Relaxed structures from a DFT study of P substituting for Ni at the Σ5 (210)[001] symmetric tilt grain boundary in fluorite NiSi2

They can include metastable forms and reference structures, such as a clean host or a free molecule. Learned potentials proposed many of the starting structures, and made any amorphous part.

A periodic cell (Ni83PSi168), relaxed in r2SCAN with the first 42 atoms held:
252
Lattice="10.7722 0 0 5.3861 12.0437 0 0 0 25.7388" pbc="T T T"
Si 12.147 4.046 0.102
Si 4.014 4.057 0.12
Ni 2.696 5.966 0.09
Si 9.455 10.068 0.102
Si 12.093 10.079 0.12
Ni 10.775 11.988 0.09
Si 9.263 4.115 0.163
Si 6.57 10.136 0.163
Si 6.797 3.93 0.279
Si 14.876 9.952 0.279
Ni 10.621 0.058 0.409
Ni 7.928 6.08 0.409
Si 1.195 1.73 1.262
Si 4.316 1.717 1.298
Si 9.155 1.817 1.287
Si 12.395 7.739 1.298
Si 6.462 7.84 1.287
Si 9.274 7.751 1.262
Ni 6.696 1.787 1.36
Ni 4.003 7.809 1.36
Ni 10.716 3.628 1.915
Ni 8.023 9.65 1.915
Ni 5.268 3.761 1.99
Ni 13.347 9.783 1.99
Si 3.988 5.501 23.761
Si 6.817 5.533 23.784
Si 9.336 5.643 23.813
Si 12.13 5.596 23.805
Si 12.068 11.523 23.761
Si 9.437 11.618 23.805
Si 14.896 11.555 23.784
Si 6.643 11.665 23.813
Ni 5.478 3.757 24.126
Ni 10.667 3.772 24.136
Ni 7.974 9.794 24.136
Ni 13.557 9.779 24.126
Si 9.615 1.795 24.716
Si 6.922 7.817 24.716
Si 6.573 1.77 24.83
Si 3.88 7.792 24.83
Si 2.765 2.062 25.245
Si 10.844 8.084 25.245
Si 12.139 5.442 2.298
Si 3.982 5.639 2.279
Si 9.446 11.463 2.306
Si 12.063 11.664 2.287
Si 6.72 5.472 2.418
Si 9.372 5.472 2.352
Si 6.677 11.491 2.359
Si 14.798 11.496 2.421
Ni 2.7 1.205 3.01
Ni 10.784 7.229 3.007
Ni 8.151 1.217 3.219
Ni 5.453 7.237 3.213
Si 6.716 2.991 3.591
Si 12.111 3.003 3.642
Si 9.427 9.036 3.623
Si 14.792 9.013 3.593
Si 4.011 3.022 3.687
Si 9.453 3.014 3.732
Si 6.749 9.044 3.714
Si 12.09 9.049 3.69
Ni 2.657 4.86 4.129
Ni 10.738 10.888 4.143
Ni 8.104 4.84 4.191
Ni 5.401 10.859 4.201
Si 1.383 0.582 4.828
Si 4.023 0.605 4.827
Si 9.467 6.608 4.822
Si 12.112 6.626 4.816
Si 6.73 0.577 4.871
Si 9.459 0.577 4.901
Si 4.025 6.598 4.86
Si 6.769 6.597 4.884
Ni 8.144 8.415 5.446
Ni 5.382 2.376 5.478
Ni 10.836 2.374 5.496
Ni 13.457 8.401 5.484
Si 4.025 4.207 5.968
Si 6.744 4.181 5.983
Si 9.456 4.197 5.997
Si 12.154 4.216 5.987
Si 6.758 10.216 5.999
Si 9.456 10.241 5.992
Si 12.11 10.239 5.979
Si 14.815 10.207 5.997
Ni 10.81 5.988 6.624
Ni 8.096 12.006 6.632
Ni 5.372 5.957 6.652
Ni 13.461 11.987 6.671
Si 9.443 1.728 7.244
Si 6.73 7.773 7.166
Si 9.482 7.796 7.189
Si 1.374 1.743 7.264
Si 6.73 1.748 7.276
Si 4.063 1.756 7.279
Si 4.041 7.77 7.274
Si 12.145 7.788 7.29
Ni 2.717 3.584 7.754
Ni 8.113 3.563 7.752
Ni 5.414 9.584 7.76
Ni 10.799 9.621 7.763
Si 6.734 5.318 8.419
Si 9.466 5.356 8.401
Si 12.15 5.372 8.414
Si 6.761 11.376 8.424
Si 9.432 11.391 8.426
Si 4.064 5.343 8.479
Si 14.803 11.329 8.456
Si 12.149 11.366 8.499
Ni 8.096 7.138 8.862
Ni 10.769 1.081 9.034
Ni 5.388 1.112 9.078
Ni 13.488 7.142 9.087
Si 1.346 2.944 9.532
Si 9.47 2.93 9.546
Si 6.777 8.921 9.527
Si 9.412 8.967 9.523
Si 6.765 2.932 9.616
Si 4.028 2.97 9.639
Si 4.086 8.953 9.647
Si 12.1 8.98 9.652
Ni 5.429 4.722 10.24
Ni 10.829 4.737 10.202
Ni 8.096 10.759 10.225
Ni 13.499 10.721 10.266
Si 6.829 6.48 10.727
Si 9.293 6.479 10.771
Si 6.726 0.432 10.917
Si 9.496 0.384 10.899
Si 1.265 0.466 10.901
Si 4.072 0.529 10.883
Si 4.033 6.442 10.94
Si 12.17 6.533 10.892
Ni 2.57 2.262 11.273
Ni 8.174 2.27 11.258
Ni 10.631 8.234 11.256
Ni 5.511 8.254 11.283
Si 9.235 4.255 11.82
Si 6.54 10.248 11.85
Si 9.623 10.314 11.933
Si 12.299 4.261 11.964
Si 5.309 3.955 12.347
Si 13.385 9.966 12.38
Ni 5.409 0.068 12.928
Si 9.518 1.763 13.025
Si 4.078 1.969 12.981
Si 6.712 1.969 12.966
Ni 13.488 6.082 12.979
Si 4.02 8.001 12.978
Si 12.115 7.966 12.985
Si 6.932 7.907 13.05
Si 9.312 8.29 13.147
Si 1.291 2.086 13.188
Ni 5.556 12.001 13.264
P 7.996 5.856 13.691
Si 10.094 3.863 13.973
Si 14.962 10.317 14.128
Si 3.819 4.297 14.19
Si 6.997 10.241 14.162
Ni 9.483 10.333 14.228
Si 11.831 10.319 14.165
Si 6.72 4.109 14.263
Ni 12.28 4.226 14.252
Ni 8.121 2.33 14.802
Ni 5.436 8.457 14.803
Ni 2.85 2.244 14.873
Ni 10.834 8.268 14.851
Si 12.169 6.405 15.147
Si 4.115 0.39 15.179
Si 6.698 0.547 15.189
Si 9.475 0.515 15.247
Si 4.008 6.613 15.167
Si 1.37 0.543 15.29
Si 9.439 6.574 15.399
Si 6.647 6.655 15.461
Ni 13.44 10.814 15.888
Ni 5.339 4.81 15.957
Ni 10.695 4.774 16.027
Ni 8.016 10.824 16.097
Si 1.386 3.017 16.479
Si 14.799 9.038 16.528
Si 9.441 9.06 16.496
Si 4.054 2.986 16.608
Si 6.752 3.003 16.56
Si 9.395 2.994 16.591
Si 6.718 9.042 16.627
Si 12.122 9 16.551
Ni 5.429 1.161 17.034
Ni 13.486 7.169 17.007
Ni 10.758 1.171 17.059
Ni 8.066 7.222 17.16
Si 4.015 5.406 17.745
Si 12.109 5.423 17.723
Si 12.135 11.438 17.709
Si 14.773 11.446 17.707
Si 6.702 5.428 17.752
Si 9.4 5.42 17.756
Si 6.702 11.463 17.782
Si 9.434 11.467 17.757
Ni 2.674 3.624 18.384
Ni 8.029 3.638 18.383
Ni 5.325 9.66 18.377
Ni 10.787 9.668 18.363
Si 1.324 1.821 18.879
Si 4.051 1.801 18.876
Si 6.712 1.792 18.891
Si 9.41 1.817 18.873
Si 4.006 7.815 18.864
Si 12.128 7.824 18.854
Si 6.701 7.854 18.926
Si 9.426 7.872 18.91
Ni 8.069 0.029 19.513
Ni 5.357 6.05 19.525
Ni 10.775 6.071 19.527
Ni 2.694 0.052 19.55
Si 9.415 4.287 20.126
Si 6.718 10.306 20.128
Si 14.781 10.286 20.146
Si 4.013 4.248 20.171
Si 6.704 4.264 20.151
Si 12.105 4.265 20.161
Si 9.425 10.288 20.156
Si 12.105 10.276 20.164
Ni 10.738 2.445 20.637
Ni 13.45 8.438 20.639
Ni 5.372 2.421 20.651
Ni 8.054 8.482 20.661
Si 6.73 0.642 21.312
Si 1.346 0.698 21.342
Si 9.399 0.658 21.305
Si 4.025 6.664 21.321
Si 6.708 6.685 21.309
Si 9.428 6.719 21.332
Si 4.006 0.674 21.376
Si 12.087 6.692 21.364
Ni 8.073 4.927 21.906
Ni 5.378 10.946 21.905
Ni 10.76 10.926 21.95
Ni 2.674 4.899 21.956
Si 6.745 3.057 22.432
Si 9.392 3.097 22.416
Si 6.698 9.122 22.424
Si 14.821 9.077 22.427
Si 4.04 3.048 22.517
Si 12.077 3.083 22.512
Si 9.389 9.112 22.52
Si 12.121 9.072 22.51
Ni 2.653 1.309 23.138
Ni 8.068 1.268 23.114
Ni 5.374 7.29 23.115
Ni 10.736 7.33 23.131

A periodic cell (Ni83PSi168), relaxed in r2SCAN with the first 42 atoms held:
252
Lattice="10.7722 0 0 5.3861 12.0437 0 0 0 25.7388" pbc="T T T"
Si 12.147 4.046 0.102
Si 4.014 4.057 0.12
Ni 2.696 5.966 0.09
Si 9.455 10.068 0.102
Si 12.093 10.079 0.12
Ni 10.775 11.988 0.09
Si 9.263 4.115 0.163
Si 6.57 10.136 0.163
Si 6.797 3.93 0.279
Si 14.876 9.952 0.279
Ni 10.621 0.058 0.409
Ni 7.928 6.08 0.409
Si 1.195 1.73 1.262
Si 4.316 1.717 1.298
Si 9.155 1.817 1.287
Si 12.395 7.739 1.298
Si 6.462 7.84 1.287
Si 9.274 7.751 1.262
Ni 6.696 1.787 1.36
Ni 4.003 7.809 1.36
Ni 10.716 3.628 1.915
Ni 8.023 9.65 1.915
Ni 5.268 3.761 1.99
Ni 13.347 9.783 1.99
Si 3.988 5.501 23.761
Si 6.817 5.533 23.784
Si 9.336 5.643 23.813
Si 12.13 5.596 23.805
Si 12.068 11.523 23.761
Si 9.437 11.618 23.805
Si 14.896 11.555 23.784
Si 6.643 11.665 23.813
Ni 5.478 3.757 24.126
Ni 10.667 3.772 24.136
Ni 7.974 9.794 24.136
Ni 13.557 9.779 24.126
Si 9.615 1.795 24.716
Si 6.922 7.817 24.716
Si 6.573 1.77 24.83
Si 3.88 7.792 24.83
Si 2.765 2.062 25.245
Si 10.844 8.084 25.245
Si 12.134 5.444 2.29
Si 3.977 5.637 2.278
Si 9.443 11.462 2.309
Si 12.054 11.657 2.286
Si 6.716 5.471 2.415
Si 9.369 5.471 2.351
Si 6.672 11.489 2.354
Si 14.796 11.492 2.418
Ni 2.693 1.201 3.01
Ni 10.778 7.227 3.013
Ni 8.14 1.204 3.214
Ni 5.451 7.237 3.201
Si 6.708 2.981 3.587
Si 12.099 2.994 3.641
Si 9.418 9.03 3.635
Si 14.786 9.008 3.593
Si 4 3.018 3.678
Si 9.437 3.005 3.722
Si 6.75 9.034 3.719
Si 12.082 9.051 3.687
Ni 2.642 4.859 4.126
Ni 8.096 4.831 4.185
Ni 5.398 10.849 4.192
Ni 10.732 10.884 4.154
Si 1.368 0.571 4.825
Si 4.007 0.593 4.824
Si 4.012 6.605 4.834
Si 9.454 6.598 4.825
Si 12.095 6.62 4.827
Si 6.726 0.571 4.878
Si 9.44 0.554 4.896
Si 6.763 6.596 4.87
Ni 10.8 2.35 5.484
Ni 5.366 2.369 5.471
Ni 8.134 8.396 5.466
Ni 13.444 8.399 5.483
Si 4.003 4.201 5.953
Si 6.729 4.168 5.966
Si 9.434 4.18 5.993
Si 12.109 4.202 5.956
Si 6.743 10.202 5.998
Si 9.44 10.229 5.997
Si 12.093 10.227 5.998
Si 14.813 10.2 5.992
Ni 5.363 5.965 6.609
Ni 10.779 5.971 6.638
Ni 8.074 11.988 6.634
Ni 13.459 11.972 6.683
Si 4.042 1.724 7.244
Si 6.728 7.754 7.195
Si 9.444 7.768 7.229
Si 1.329 1.713 7.256
Si 6.717 1.733 7.274
Si 9.437 1.713 7.26
Si 4.027 7.769 7.264
Si 12.11 7.785 7.274
Ni 2.648 3.548 7.707
Ni 8.088 3.548 7.749
Ni 5.405 9.579 7.759
Ni 10.761 9.598 7.783
Si 3.975 5.342 8.347
Si 6.697 5.286 8.371
Si 9.428 5.329 8.413
Si 12.111 5.344 8.417
Si 6.75 11.372 8.439
Si 9.408 11.373 8.435
Si 12.142 11.341 8.504
Si 14.806 11.333 8.476
Ni 8.061 7.105 8.961
Ni 5.385 1.075 9.063
Ni 10.779 1.082 9.08
Ni 13.444 7.134 9.068
Si 1.336 2.934 9.546
Si 4.001 2.89 9.502
Si 9.408 2.892 9.549
Si 6.768 8.962 9.538
Si 4.067 8.96 9.634
Si 9.389 8.967 9.564
Si 6.72 2.917 9.65
Si 12.094 8.984 9.655
Ni 5.259 4.677 10.057
Ni 10.772 4.717 10.236
Ni 13.495 10.711 10.274
Ni 8.082 10.783 10.263
Si 6.603 6.42 10.61
Si 4.036 6.513 10.843
Si 9.382 6.53 10.778
Si 6.708 0.396 10.941
Si 4.101 0.512 10.906
Si 12.104 6.553 10.867
Si 9.504 0.345 10.962
Si 1.284 0.498 10.968
Ni 8.137 2.194 11.28
Ni 2.673 2.316 11.286
Ni 5.503 8.26 11.277
Ni 10.648 8.284 11.293
Si 9.313 4.107 11.862
Si 4.047 4.175 11.875
Si 6.555 10.21 11.875
Si 12.224 4.238 11.979
Si 9.603 10.298 11.977
P 7.637 5.57 12.387
Si 13.396 9.965 12.394
Ni 2.714 6.007 12.814
Ni 5.414 0.036 12.937
Si 9.586 1.83 13.026
Si 4.166 1.987 13.048
Si 6.644 2.052 12.999
Si 4.015 7.971 12.987
Si 12.163 7.952 12.998
Si 6.975 7.847 13.061
Si 1.265 2.1 13.167
Si 9.319 8.234 13.209
Ni 5.585 11.978 13.242
Si 6.791 4.223 14.148
Si 14.995 10.312 14.13
Si 9.763 4.184 14.184
Si 7.026 10.215 14.175
Si 11.848 10.313 14.184
Ni 12.181 4.23 14.27
Si 3.782 4.303 14.254
Ni 9.509 10.301 14.258
Ni 8.201 2.447 14.789
Ni 5.47 8.407 14.798
Ni 2.835 2.255 14.857
Ni 10.888 8.236 14.867
Si 6.743 0.615 15.145
Si 4.112 0.38 15.207
Si 9.494 0.554 15.231
Si 12.206 6.386 15.19
Si 4.027 6.624 15.217
Si 1.384 0.534 15.293
Si 9.368 6.541 15.304
Si 6.832 6.591 15.344
Ni 5.38 4.816 15.861
Ni 13.463 10.852 15.871
Ni 10.733 4.819 16.125
Ni 8.024 10.819 16.111
Si 1.387 3.027 16.48
Si 6.769 3.017 16.532
Si 9.468 9.044 16.491
Si 4.06 9.059 16.518
Si 4.087 2.983 16.588
Si 9.439 3.018 16.623
Si 6.731 9.016 16.625
Si 12.147 9.028 16.563
Ni 5.452 1.158 17.021
Ni 13.516 7.207 17.036
Ni 10.771 1.173 17.059
Ni 8.087 7.228 17.175
Si 4.06 5.419 17.709
Si 6.715 5.436 17.715
Si 12.154 11.443 17.706
Si 14.785 11.459 17.706
Si 9.415 5.455 17.801
Si 12.145 5.46 17.773
Si 6.713 11.467 17.785
Si 9.452 11.471 17.756
Ni 2.712 3.639 18.365
Ni 8.037 3.644 18.382
Ni 5.337 9.667 18.374
Ni 10.804 9.673 18.368
Si 1.348 1.834 18.87
Si 4.073 1.805 18.869
Si 6.723 1.801 18.881
Si 9.419 1.819 18.879
Si 4.027 7.831 18.884
Si 12.145 7.837 18.871
Si 6.71 7.861 18.924
Si 9.447 7.876 18.916
Ni 8.077 0.032 19.516
Ni 2.71 0.062 19.548
Ni 5.373 6.048 19.506
Ni 10.797 6.085 19.566
Si 6.715 4.265 20.148
Si 9.424 4.295 20.127
Si 6.732 10.315 20.124
Si 14.79 10.29 20.144
Si 4.028 4.252 20.171
Si 12.13 4.269 20.158
Si 9.434 10.294 20.154
Si 12.117 10.283 20.169
Ni 10.755 2.454 20.63
Ni 5.383 2.422 20.651
Ni 13.463 8.447 20.653
Ni 8.063 8.486 20.659
Si 6.736 0.644 21.311
Si 1.356 0.704 21.338
Si 9.41 0.666 21.303
Si 4.036 6.662 21.311
Si 6.716 6.685 21.301
Si 9.434 6.726 21.346
Si 4.014 0.679 21.377
Si 12.1 6.701 21.385
Ni 8.08 4.929 21.906
Ni 5.386 10.952 21.9
Ni 2.684 4.9 21.956
Ni 10.764 10.927 21.951
Si 6.75 3.061 22.431
Si 9.4 3.098 22.411
Si 6.702 9.124 22.421
Si 14.83 9.085 22.432
Si 4.046 3.049 22.514
Si 12.082 3.086 22.512
Si 9.393 9.114 22.522
Si 12.124 9.074 22.514
Ni 2.656 1.31 23.139
Ni 8.073 1.27 23.112
Ni 5.378 7.289 23.108
Ni 10.738 7.333 23.141
